Relaxed structures from a DFT study of TiCpCl adsorbed on Si-terminated TiSi(210) (axes b < c < a)

They can include metastable forms and reference structures, such as a clean host or a free molecule. Learned potentials proposed many of the starting structures, and made any amorphous part.

A slab (C5ClH5Si32Ti33, net moment 0.1 μB), relaxed in rev-vdW-DF2 with the first 36 atoms held:
76
Lattice="10.9641 0 0 -4.5495 8.8918 0 0 0 25" pbc="T T F"
Si -0.157 1.901 6
Si 4.657 3.206 6
Si -2.432 6.347 6
Si 2.382 7.652 6
Ti 2.087 3.151 6.142
Ti 6.984 4.295 6.142
Ti -0.188 7.597 6.142
Ti 4.709 8.741 6.142
Ti 1.447 0.019 6.636
Ti 6.344 1.162 6.636
Ti -0.828 4.465 6.636
Ti 4.069 5.608 6.636
Si 3.774 1.107 6.778
Si 8.588 2.413 6.778
Si 1.499 5.553 6.778
Si 6.313 6.859 6.778
Si 8.401 0.67 8.426
Si 2.251 1.975 8.426
Si 6.126 5.116 8.426
Si -0.024 6.421 8.426
Ti -0.319 1.92 8.568
Ti 4.578 3.064 8.568
Ti -2.594 6.366 8.568
Ti 2.303 7.51 8.568
Ti 7.73 3.234 9.062
Ti 1.663 4.377 9.062
Ti 5.455 7.68 9.062
Ti -0.612 8.823 9.062
Si 6.182 1.181 9.204
Si -0.907 4.322 9.204
Si 3.907 5.627 9.204
Si -3.182 8.768 9.204
Si -0.155 0.744 10.852
Si 3.72 3.885 10.852
Si -2.43 5.19 10.852
Si 1.445 8.331 10.852
Ti 8.232 0.686 11.034
Ti 2.185 1.812 11.021
Ti 5.959 5.132 11.033
Ti -0.122 6.291 11.022
Ti 5.318 1.992 11.513
Ti -0.749 3.151 11.512
Ti 3.055 6.461 11.501
Ti -3.006 7.586 11.495
Si 7.621 3.124 11.621
Si 1.509 4.402 11.621
Si 5.362 7.571 11.61
Si -0.751 8.797 11.683
Si 1.284 2.689 13.268
Ti -0.186 0.588 13.37
Ti 3.568 3.862 13.372
Ti -2.467 5.032 13.356
Ti 1.348 8.338 13.359
Si 6.179 3.891 13.515
Si -0.934 7.143 13.539
Si 3.928 8.346 13.51
Ti 5.602 6.327 13.742
Ti 7.848 1.871 13.75
Ti 2.893 0.858 13.887
Ti 0.691 5.209 13.916
Si -3.192 7.542 14.134
Si 5.258 1.798 14.175
Si -0.914 3.083 14.223
Si 3.017 6.256 14.153
Ti 1.375 2.938 15.716
H 3.038 0.226 15.982
Cl 0.748 5.136 16.369
C 2.454 1.028 16.477
H 0.39 0.146 16.556
C 1.089 0.905 16.899
H 4.051 2.474 17.093
C 3.023 2.131 17.188
C 0.815 1.951 17.804
C 2.011 2.704 17.989
H -0.15 2.165 18.258
H 2.115 3.59 18.611

A slab (C5ClH5Si32Ti33, net moment 0.5 μB), relaxed in rev-vdW-DF2 with the first 36 atoms held:
76
Lattice="10.9641 0 0 -4.5495 8.8918 0 0 0 25" pbc="T T F"
Si -0.157 1.901 6
Si 4.657 3.206 6
Si -2.432 6.347 6
Si 2.382 7.652 6
Ti 2.087 3.151 6.142
Ti 6.984 4.295 6.142
Ti -0.188 7.597 6.142
Ti 4.709 8.741 6.142
Ti 1.447 0.019 6.636
Ti 6.344 1.162 6.636
Ti -0.828 4.465 6.636
Ti 4.069 5.608 6.636
Si 3.774 1.107 6.778
Si 8.588 2.413 6.778
Si 1.499 5.553 6.778
Si 6.313 6.859 6.778
Si 8.401 0.67 8.426
Si 2.251 1.975 8.426
Si 6.126 5.116 8.426
Si -0.024 6.421 8.426
Ti -0.319 1.92 8.568
Ti 4.578 3.064 8.568
Ti -2.594 6.366 8.568
Ti 2.303 7.51 8.568
Ti 7.73 3.234 9.062
Ti 1.663 4.377 9.062
Ti 5.455 7.68 9.062
Ti -0.612 8.823 9.062
Si 6.182 1.181 9.204
Si -0.907 4.322 9.204
Si 3.907 5.627 9.204
Si -3.182 8.768 9.204
Si -0.155 0.744 10.852
Si 3.72 3.885 10.852
Si -2.43 5.19 10.852
Si 1.445 8.331 10.852
Ti 8.23 0.715 11.018
Ti 2.171 1.825 11.03
Ti 5.962 5.115 11.04
Ti -0.105 6.272 11.033
Ti 5.324 2.009 11.498
Ti -0.749 3.144 11.508
Ti 3.047 6.443 11.512
Ti -3.009 7.585 11.499
Si 1.514 4.351 11.62
Si 5.375 7.547 11.617
Si -0.756 8.801 11.609
Si 7.628 3.131 11.696
Si 3.862 8.383 13.283
Ti -0.242 0.618 13.372
Ti 3.577 3.942 13.353
Ti -2.474 5.093 13.363
Ti 1.294 8.392 13.358
Si 1.295 2.726 13.508
Si -0.956 7.179 13.506
Si 6.181 3.947 13.556
Ti 2.926 0.83 13.745
Ti 0.638 5.257 13.758
Ti 5.559 6.407 13.87
Ti 7.858 1.843 13.96
Si 5.17 1.881 14.146
Si -3.182 7.647 14.14
Si -0.934 3.197 14.178
Si 2.919 6.339 14.217
Ti 4.125 8.173 15.765
H 6.128 5.762 15.94
Cl 7.768 1.404 16.372
C 5.507 6.496 16.496
H 3.621 5.341 16.886
H -4.01 8.174 16.877
C 4.232 6.216 17.088
C 5.998 7.705 17.094
C 3.915 7.274 17.966
C 5.011 8.187 17.977
H 9.605 0.225 18.537
H 2.987 7.388 18.523

A slab (C5ClH5Si32Ti33, net moment 0.6 μB), relaxed in rev-vdW-DF2 with the first 36 atoms held:
76
Lattice="10.9641 0 0 -4.5495 8.8918 0 0 0 25" pbc="T T F"
Si -0.157 1.901 6
Si 4.657 3.206 6
Si -2.432 6.347 6
Si 2.382 7.652 6
Ti 2.087 3.151 6.142
Ti 6.984 4.295 6.142
Ti -0.188 7.597 6.142
Ti 4.709 8.741 6.142
Ti 1.447 0.019 6.636
Ti 6.344 1.162 6.636
Ti -0.828 4.465 6.636
Ti 4.069 5.608 6.636
Si 3.774 1.107 6.778
Si 8.588 2.413 6.778
Si 1.499 5.553 6.778
Si 6.313 6.859 6.778
Si 8.401 0.67 8.426
Si 2.251 1.975 8.426
Si 6.126 5.116 8.426
Si -0.024 6.421 8.426
Ti -0.319 1.92 8.568
Ti 4.578 3.064 8.568
Ti -2.594 6.366 8.568
Ti 2.303 7.51 8.568
Ti 7.73 3.234 9.062
Ti 1.663 4.377 9.062
Ti 5.455 7.68 9.062
Ti -0.612 8.823 9.062
Si 6.182 1.181 9.204
Si -0.907 4.322 9.204
Si 3.907 5.627 9.204
Si -3.182 8.768 9.204
Si -0.155 0.744 10.852
Si 3.72 3.885 10.852
Si -2.43 5.19 10.852
Si 1.445 8.331 10.852
Ti 8.227 0.694 11.031
Ti 2.168 1.831 11.043
Ti -0.099 6.264 11.025
Ti 5.961 5.127 11.059
Ti 5.33 2 11.533
Ti -0.735 3.149 11.51
Ti 3.058 6.452 11.537
Ti -3.025 7.589 11.504
Si 1.53 4.358 11.645
Si 5.365 7.573 11.616
Si -0.77 8.805 11.604
Si 7.639 3.12 11.682
Ti -0.197 0.636 13.347
Ti 1.303 8.345 13.266
Ti 3.601 3.933 13.382
Ti -2.485 5.087 13.358
Si 3.909 8.36 13.438
Si 1.328 2.735 13.536
Si -0.983 7.167 13.452
Si 6.194 3.908 13.564
Ti 2.955 0.815 13.773
Ti 0.687 5.318 13.8
Ti 5.608 6.36 13.775
Ti 7.898 1.878 13.958
Si 5.243 1.795 14.22
Si -0.896 3.237 14.171
Si -3.197 7.634 14.194
Si 3 6.333 14.29
Ti 1.898 8.488 15.782
Cl 8.065 1.278 16.342
H 0.048 5.941 16.278
H -1.118 8.337 16.554
C 0.491 6.806 16.78
C -0.144 8.062 16.956
H 2.445 6.018 17.544
C 1.73 6.833 17.482
C 0.698 8.872 17.76
H 5.052 1.008 18.056
C 1.854 8.109 18.09
H 2.696 8.453 18.685

A slab (C5ClH5Si32Ti33, net moment 0.7 μB), relaxed in rev-vdW-DF2 with the first 36 atoms held:
76
Lattice="10.9641 0 0 -4.5495 8.8918 0 0 0 25" pbc="T T F"
Si -0.157 1.901 6
Si 4.657 3.206 6
Si -2.432 6.347 6
Si 2.382 7.652 6
Ti 2.087 3.151 6.142
Ti 6.984 4.295 6.142
Ti -0.188 7.597 6.142
Ti 4.709 8.741 6.142
Ti 1.447 0.019 6.636
Ti 6.344 1.162 6.636
Ti -0.828 4.465 6.636
Ti 4.069 5.608 6.636
Si 3.774 1.107 6.778
Si 8.588 2.413 6.778
Si 1.499 5.553 6.778
Si 6.313 6.859 6.778
Si 8.401 0.67 8.426
Si 2.251 1.975 8.426
Si 6.126 5.116 8.426
Si -0.024 6.421 8.426
Ti -0.319 1.92 8.568
Ti 4.578 3.064 8.568
Ti -2.594 6.366 8.568
Ti 2.303 7.51 8.568
Ti 7.73 3.234 9.062
Ti 1.663 4.377 9.062
Ti 5.455 7.68 9.062
Ti -0.612 8.823 9.062
Si 6.182 1.181 9.204
Si -0.907 4.322 9.204
Si 3.907 5.627 9.204
Si -3.182 8.768 9.204
Si -0.155 0.744 10.852
Si 3.72 3.885 10.852
Si -2.43 5.19 10.852
Si 1.445 8.331 10.852
Ti 8.227 0.694 11.03
Ti 2.168 1.83 11.043
Ti -0.099 6.264 11.025
Ti 5.961 5.128 11.059
Ti 5.33 2 11.534
Ti -0.735 3.148 11.509
Ti 3.057 6.451 11.539
Ti -3.025 7.589 11.503
Si 1.529 4.357 11.643
Si 5.363 7.574 11.617
Si -0.77 8.806 11.604
Si 7.638 3.121 11.681
Ti -0.196 0.635 13.347
Ti 1.303 8.348 13.265
Ti 3.599 3.938 13.383
Ti -2.485 5.087 13.358
Si 3.909 8.363 13.44
Si 1.329 2.733 13.537
Si -0.982 7.167 13.451
Si 6.194 3.912 13.562
Ti 2.958 0.814 13.775
Ti 0.687 5.316 13.795
Ti 5.605 6.362 13.776
Ti 7.898 1.882 13.956
Si 5.244 1.8 14.224
Si -0.894 3.238 14.17
Si -3.198 7.633 14.193
Si 2.992 6.341 14.294
Ti 1.859 8.545 15.786
Cl 8.08 1.279 16.336
H 0 6.023 16.305
H -1.167 8.423 16.539
C 0.436 6.892 16.805
C -0.196 8.153 16.952
C 1.668 6.929 17.517
H 2.381 6.113 17.599
C 5.191 0.084 17.749
H 4.996 1.117 18.024
C 1.79 8.214 18.105
H 2.627 8.566 18.702

A slab (C5ClH5Si32Ti33, net moment 0.6 μB), relaxed in rev-vdW-DF2 with the first 36 atoms held:
76
Lattice="10.9641 0 0 -4.5495 8.8918 0 0 0 25" pbc="T T F"
Si -0.157 1.901 6
Si 4.657 3.206 6
Si -2.432 6.347 6
Si 2.382 7.652 6
Ti 2.087 3.151 6.142
Ti 6.984 4.295 6.142
Ti -0.188 7.597 6.142
Ti 4.709 8.741 6.142
Ti 1.447 0.019 6.636
Ti 6.344 1.162 6.636
Ti -0.828 4.465 6.636
Ti 4.069 5.608 6.636
Si 3.774 1.107 6.778
Si 8.588 2.413 6.778
Si 1.499 5.553 6.778
Si 6.313 6.859 6.778
Si 8.401 0.67 8.426
Si 2.251 1.975 8.426
Si 6.126 5.116 8.426
Si -0.024 6.421 8.426
Ti -0.319 1.92 8.568
Ti 4.578 3.064 8.568
Ti -2.594 6.366 8.568
Ti 2.303 7.51 8.568
Ti 7.73 3.234 9.062
Ti 1.663 4.377 9.062
Ti 5.455 7.68 9.062
Ti -0.612 8.823 9.062
Si 6.182 1.181 9.204
Si -0.907 4.322 9.204
Si 3.907 5.627 9.204
Si -3.182 8.768 9.204
Si -0.155 0.744 10.852
Si 3.72 3.885 10.852
Si -2.43 5.19 10.852
Si 1.445 8.331 10.852
Ti 8.235 0.685 11.042
Ti 5.955 5.145 11.024
Ti -0.105 6.265 11.031
Ti 2.166 1.834 11.061
Ti 5.318 1.996 11.505
Ti -0.74 3.151 11.53
Ti 3.058 6.452 11.512
Ti -3.007 7.595 11.536
Si 7.624 3.115 11.604
Si 5.364 7.581 11.645
Si -0.75 8.809 11.616
Si 1.517 4.369 11.682
Ti -2.505 5.068 13.266
Ti 1.333 8.363 13.347
Ti -0.188 0.62 13.382
Ti 3.604 3.903 13.358
Si 6.168 3.901 13.45
Si -0.962 7.169 13.441
Si 3.927 8.366 13.534
Si 1.312 2.736 13.565
Ti 2.958 0.826 13.777
Ti 7.87 1.916 13.769
Ti 5.65 6.336 13.798
Ti 0.665 5.305 13.962
Si 5.252 1.835 14.195
Si -0.962 3.203 14.217
Si 3.033 6.273 14.173
Si -3.141 7.621 14.29
Ti -2.034 5.474 15.783
H 5.781 5.46 16.277
Cl 0.279 5.784 16.346
H 7.045 3.114 16.551
C 6.742 5.313 16.779
C 7.389 4.064 16.955
C 7.488 6.302 17.482
H -3.72 7.359 17.544
C 8.539 4.273 17.76
H -1.705 3.514 18.056
C -2.369 5.657 18.09
H -1.599 6.139 18.687
